Relaxed structures from a DFT study of these cases:
- tetrakis(dimethylamido)hafnium adsorbed on a full inhibitor layer of aniline (bound by aniline → C6H6N* + H*; 4.5 per nm²) on bare C54-TiSi2(001)
- the reaction Hf(NMe2)4 → C8H23HfN4* + H* (by C-H scission; Hf(NMe2)4 = tetrakis(dimethylamido)hafnium) at a full inhibitor layer of aniline (bound by aniline → C6H6N* + H*; 4.5 per nm²) on bare C54-TiSi2(001)
- the reaction [C6H6N]* + Hf(NMe2)4 → NMe2* + [C6H6N]Hf(NMe2)3 (Hf(NMe2)4 = tetrakis(dimethylamido)hafnium) at a full inhibitor layer of aniline (bound by aniline → C6H6N* + H*; 4.5 per nm²) on bare C54-TiSi2(001)
- the reaction Hf(NMe2)4 → Hf(NMe2)3* + NMe2* (Hf(NMe2)4 = tetrakis(dimethylamido)hafnium) at a full inhibitor layer of aniline (bound by aniline → C6H6N* + H*; 4.5 per nm²) on bare C54-TiSi2(001)
- tetrakis(dimethylamido)hafnium adsorbed on a full inhibitor layer of aniline (bound by aniline → C6H6N* + H*; 4.5 per nm²), less one molecule per cell, on bare C54-TiSi2(001)
- the reaction [C6H5N]H* + Hf(NMe2)4 → [C6H5N]Hf(NMe2)3* + HNMe2 (Hf(NMe2)4 = tetrakis(dimethylamido)hafnium) at a full inhibitor layer of aniline (bound by aniline → C6H6N* + H*; 4.5 per nm²), less one molecule per cell, on bare C54-TiSi2(001)
- the reaction Hf(NMe2)4 → Hf(NMe2)3* + NMe2* (Hf(NMe2)4 = tetrakis(dimethylamido)hafnium) at a full inhibitor layer of aniline (bound by aniline → C6H6N* + H*; 4.5 per nm²), less one molecule per cell, on bare C54-TiSi2(001)
- the reaction Hf(NMe2)4 → C8H23HfN4* + H* (by C-H scission; Hf(NMe2)4 = tetrakis(dimethylamido)hafnium) at a full inhibitor layer of aniline (bound by aniline → C6H6N* + H*; 4.5 per nm²), less one molecule per cell, on bare C54-TiSi2(001)

They can include metastable forms and reference structures, such as a clean host or a free molecule. Learned potentials proposed many of the starting structures, and made any amorphous part.

A slab (C42H59HfN9Si64Ti32), relaxed in r2SCAN+rVV10 with the first 48 atoms held:
207
Lattice="12.5473 0 0 -1.763 12.492 0 0 0 30" pbc="T T F"
Si 4.962 0.254 6
Ti 2.242 0.781 6
Si 12.07 1.307 6
Si 9.447 1.816 6
Ti 6.727 2.342 6
Si 4.008 2.869 6
Si 1.384 3.377 6
Ti 11.212 3.904 6
Si 8.493 4.43 6
Si 5.869 4.939 6
Ti 3.15 5.465 6
Si 0.43 5.992 6
Si 10.354 6.5 6
Ti 7.634 7.027 6
Si 4.915 7.553 6
Si 2.292 8.062 6
Ti -0.428 8.588 6
Si 9.4 9.115 6
Si 6.776 9.623 6
Ti 4.057 10.15 6
Si 1.338 10.676 6
Si -1.286 11.184 6
Ti 8.542 11.711 6
Si 5.822 12.238 6
Ti 0 0 8.127
Si 9.828 0.527 8.127
Si 7.204 1.035 8.127
Ti 4.485 1.562 8.127
Si 1.765 2.088 8.127
Si 11.689 2.596 8.127
Ti 8.97 3.123 8.127
Si 6.25 3.65 8.127
Si 3.627 4.158 8.127
Ti 0.907 4.684 8.127
Si 10.735 5.211 8.127
Si 8.112 5.719 8.127
Ti 5.392 6.246 8.127
Si 2.673 6.773 8.127
Si 0.049 7.281 8.127
Ti 9.877 7.808 8.127
Si 7.158 8.334 8.127
Si 4.534 8.842 8.127
Ti 1.815 9.369 8.127
Si -0.905 9.896 8.127
Si 9.019 10.404 8.127
Ti 6.299 10.931 8.127
Si 3.58 11.457 8.127
Si 0.956 11.965 8.127
Ti 10.749 1.573 10.227
Ti 3.604 7.8 10.206
Si 10.785 8.859 10.221
Ti 0.013 10.926 10.227
Si 3.57 0.51 10.271
Si 0.915 1.024 10.315
Si 8.046 2.085 10.273
Si 5.418 2.649 10.27
Si -0.039 3.623 10.28
Si 9.876 4.169 10.282
Ti 7.184 4.71 10.294
Si 1.871 5.739 10.289
Ti -0.861 6.228 10.299
Si 8.973 6.739 10.268
Si 6.319 7.322 10.257
Si 0.885 8.349 10.288
Ti 8.089 9.386 10.316
Si 5.403 9.865 10.297
Si 2.76 10.39 10.25
Si 9.841 11.47 10.25
Si 7.214 11.998 10.28
Si 4.45 5.24 10.366
Ti 4.521 12.458 10.364
Ti 2.666 3.142 10.521
Si 11.181 7.691 12.247
Si 11.086 0.27 12.284
Si 5.712 1.469 12.294
Si 10.27 2.919 12.31
Si 7.74 3.302 12.333
H 3.348 3.373 12.265
Si 8.62 7.957 12.307
Si 3.249 9.138 12.262
Si 6.678 6.073 12.373
Si 4.065 6.576 12.424
Si 0.609 9.666 12.351
Ti 10.336 10.144 12.385
Si 7.733 10.776 12.422
Si -0.305 12.102 12.404
Si 3.095 1.515 12.52
Si -0.527 4.848 12.466
Ti 2.37 11.677 12.464
Ti 8.494 0.807 12.577
Ti 5.108 3.992 12.632
Si 1.875 4.619 12.561
Ti 9.47 5.503 12.621
Ti 1.308 7.138 12.59
Ti 5.925 8.591 12.599
Si 4.975 11.038 12.568
Ti 0.318 2.274 12.654
H 11.754 0.947 13.535
H -1.192 11.387 13.527
H 6.325 5.075 13.601
H 8.837 10.236 13.615
H 11.205 5.362 13.7
N 3.953 11.57 14.1
H 6.054 0.014 14.313
C 3.291 1.939 14.49
C 2.318 4.224 14.505
N 1.082 7.2 14.549
N 6.367 8.81 14.548
N 8.586 0.699 14.566
C 2.112 2.779 14.596
N 9.018 5.668 14.557
N 0.864 2.258 14.667
C 4.622 2.53 14.697
H 11.159 8.29 14.691
H 3.234 8.96 14.7
H 6.695 9.767 14.652
H 7.312 12.309 14.715
C 3.643 4.736 14.842
H 8.379 6.435 14.754
H 1.992 6.841 14.846
H 3.143 0.95 14.927
H 10.353 3.38 14.874
H 5.413 1.879 15.038
C 4.725 3.888 15.022
H 1.485 4.767 14.952
H 9.908 12.161 14.953
H 7.383 3.023 15.078
H 5.51 6.411 15.133
H 3.72 5.767 15.159
H 5.647 4.271 15.433
C 3.856 10.915 15.373
C 3.487 9.583 15.546
C -0.926 8.074 15.647
C 0.346 7.48 15.687
C 8.284 1.221 15.812
C 10.155 3.919 15.795
C 9.454 5.134 15.752
C 6.401 8.223 15.792
H 10.447 10.716 15.82
H 8.762 11.208 15.875
C 9.792 11.596 15.881
C 7.591 2.429 15.962
C 5.873 6.941 16.002
H 6.163 0.221 16.404
H 1.42 11.214 16.354
C 4.133 11.671 16.512
Hf 0.564 1.474 16.644
H 9.938 8.792 16.745
C 10.933 8.366 16.813
C 3.461 9.03 16.817
H 7.322 9.9 16.777
H -0.277 10.992 16.781
H 3.236 7.982 16.924
C 6.908 8.907 16.913
H 7.391 12.078 16.896
C 8.624 0.524 16.984
H 4.256 0.991 16.951
H 10.819 2.306 17.027
C 10.468 3.337 17.006
H 0.563 4.475 16.977
C 9.146 5.757 16.973
H 1.809 6.645 17.018
H 8.601 6.693 16.959
C 0.859 7.166 16.958
N 10.069 12.437 17.017
N 2.22 0.439 17.15
C 0.643 11.493 17.077
C 7.195 2.868 17.215
H 6.676 3.813 17.309
C 5.772 6.411 17.278
H 5.298 5.445 17.417
C 3.407 1.116 17.63
H 3.226 2.189 17.735
C 4.068 11.122 17.783
C 3.741 9.786 17.945
C 0.857 4.197 17.992
H 0.955 11.082 18.048
C 0.184 7.49 18.121
C -1.062 8.103 18.061
C 8.246 0.975 18.234
N 0.799 2.77 18.178
C 10.177 3.967 18.211
H 1.873 4.586 18.179
C 9.519 5.191 18.179
C 6.835 8.358 18.182
C 9.848 11.773 18.283
C 7.504 2.144 18.361
C 6.248 7.112 18.382
H 10.522 10.915 18.415
H 8.817 11.395 18.365
H 3.723 0.718 18.606
H 4.285 11.751 18.638
H 0.166 4.73 18.659
H 3.712 9.334 18.929
H 10.939 8.338 18.966
H 7.22 8.92 19.026
H 8.519 0.4 19.112
H 9.269 5.702 19.103
H 0.63 7.248 19.079
H 10.008 12.466 19.111
H 10.425 3.489 19.15
H 7.2 2.506 19.336
H 6.17 6.691 19.377
C 1.108 2.389 19.538
H 1.17 1.303 19.632
H 2.073 2.807 19.863
H 0.344 2.754 20.241

A slab (C36H42N6Si64Ti32), relaxed in r2SCAN+rVV10 with the first 48 atoms held:
180
Lattice="12.5473 0 0 -1.763 12.492 0 0 0 27.5" pbc="T T F"
Si 4.962 0.254 6
Ti 2.242 0.781 6
Si 12.07 1.307 6
Si 9.447 1.816 6
Ti 6.727 2.342 6
Si 4.008 2.869 6
Si 1.384 3.377 6
Ti 11.212 3.904 6
Si 8.493 4.43 6
Si 5.869 4.939 6
Ti 3.15 5.465 6
Si 0.43 5.992 6
Si 10.354 6.5 6
Ti 7.634 7.027 6
Si 4.915 7.553 6
Si 2.292 8.062 6
Ti -0.428 8.588 6
Si 9.4 9.115 6
Si 6.776 9.623 6
Ti 4.057 10.15 6
Si 1.338 10.676 6
Si -1.286 11.184 6
Ti 8.542 11.711 6
Si 5.822 12.238 6
Ti 0 0 8.127
Si 9.828 0.527 8.127
Si 7.204 1.035 8.127
Ti 4.485 1.562 8.127
Si 1.765 2.088 8.127
Si 11.689 2.596 8.127
Ti 8.97 3.123 8.127
Si 6.25 3.65 8.127
Si 3.627 4.158 8.127
Ti 0.907 4.684 8.127
Si 10.735 5.211 8.127
Si 8.112 5.719 8.127
Ti 5.392 6.246 8.127
Si 2.673 6.773 8.127
Si 0.049 7.281 8.127
Ti 9.877 7.808 8.127
Si 7.158 8.334 8.127
Si 4.534 8.842 8.127
Ti 1.815 9.369 8.127
Si -0.905 9.896 8.127
Si 9.019 10.404 8.127
Ti 6.299 10.931 8.127
Si 3.58 11.457 8.127
Si 0.956 11.965 8.127
Ti 10.746 1.572 10.226
Ti 3.602 7.797 10.222
Si 10.787 8.854 10.239
Si 2.758 10.393 10.25
Ti 0.015 10.927 10.219
Si 9.844 11.46 10.249
Si 3.57 0.51 10.275
Si 0.915 1.016 10.304
Si 8.046 2.093 10.265
Si 5.417 2.652 10.268
Si -0.042 3.643 10.266
Si 9.863 4.183 10.286
Ti 7.181 4.712 10.296
Si 1.869 5.732 10.292
Ti -0.87 6.248 10.299
Si 8.971 6.739 10.275
Si 6.318 7.318 10.26
Si 0.887 8.34 10.265
Ti 8.091 9.381 10.319
Si 5.406 9.863 10.299
Si 7.216 11.986 10.271
Si 4.451 5.23 10.367
Ti 4.525 12.459 10.357
Ti 2.66 3.135 10.537
Si 11.085 0.249 12.268
Si 5.736 1.472 12.287
Si 10.264 2.93 12.31
Si 7.75 3.302 12.331
H 3.368 3.357 12.283
Si 11.187 7.702 12.293
Si 8.611 7.946 12.324
Si 3.258 9.158 12.273
Si 0.629 9.66 12.292
Si -0.521 4.866 12.437
Si 6.664 6.069 12.382
Si 4.062 6.536 12.428
Ti 10.318 10.147 12.411
Si 7.72 10.757 12.423
Si -0.294 12.101 12.402
Ti 8.51 0.798 12.541
Si 3.166 1.515 12.534
Ti 0.291 2.299 12.524
Ti 2.385 11.677 12.465
Si 1.871 4.612 12.582
Ti 9.485 5.5 12.645
Ti 1.321 7.154 12.57
Ti 5.911 8.591 12.6
Si 4.983 11.046 12.561
Ti 5.117 3.981 12.658
H 11.807 0.927 13.483
H -1.198 11.406 13.549
H 6.341 5.073 13.622
H 11.198 5.407 13.647
H 8.805 10.287 13.655
N 3.976 11.631 14.09
H 6.109 0.071 14.266
N 8.766 0.663 14.505
C 2.35 4.151 14.474
N 1.053 7.217 14.52
N 6.251 8.853 14.549
C 3.339 1.867 14.604
N 0.918 2.22 14.565
C 2.171 2.699 14.609
N 9.123 5.615 14.595
H 7.483 12.267 14.644
H -0.094 9.639 14.693
H 6.509 9.83 14.657
C 4.657 2.467 14.833
C 3.685 4.684 14.8
H 8.345 6.244 14.788
H 1.482 6.345 14.823
H 2.892 9.187 14.795
H 0.888 1.255 14.886
H 3.198 0.855 14.988
H 7.565 2.98 15.049
H 10.958 3.69 15.023
H 1.529 4.62 15.027
C 4.755 3.839 15.068
H 3.733 5.723 15.097
H 5.461 1.832 15.177
H 5.532 6.405 15.151
C 3.829 11.043 15.391
H 5.676 4.24 15.471
C 0.466 7.789 15.638
C -0.108 9.069 15.613
C 3.266 9.788 15.615
C 8.664 1.27 15.743
C 9.739 5.303 15.796
C 6.299 8.279 15.801
C 7.959 2.468 15.921
C 10.695 4.277 15.896
C 5.862 6.964 16.015
H 6.453 0.282 16.344
C 4.248 11.796 16.494
H -1.06 10.636 16.706
C -0.634 9.639 16.76
H 7.089 10.031 16.771
H 8.035 12.236 16.751
C 9.227 0.659 16.878
H 0.881 6.098 16.909
H 8.667 6.804 16.907
C 0.466 7.102 16.865
C 6.754 9.008 16.914
C 3.173 9.289 16.908
C 9.391 5.998 16.968
C 11.259 3.955 17.12
H 2.743 8.308 17.061
C 7.784 3 17.188
H 11.975 3.142 17.167
H 7.256 3.939 17.303
C 5.821 6.425 17.291
H 5.434 5.423 17.436
C 4.126 11.302 17.784
C -0.046 7.684 18.011
C -0.601 8.959 17.972
C 3.593 10.038 17.998
C 9.048 1.198 18.14
C 9.952 5.66 18.187
C 6.735 8.455 18.183
C 8.312 2.367 18.308
C 10.889 4.635 18.276
C 6.256 7.164 18.387
H 4.463 11.911 18.615
H -0.022 7.129 18.941
H -1.003 9.412 18.87
H 9.489 0.703 18.998
H 7.079 9.046 19.025
H 3.506 9.636 19
H 9.656 6.211 19.074
H 11.319 4.364 19.233
H 8.181 2.798 19.292
H 6.223 6.739 19.383
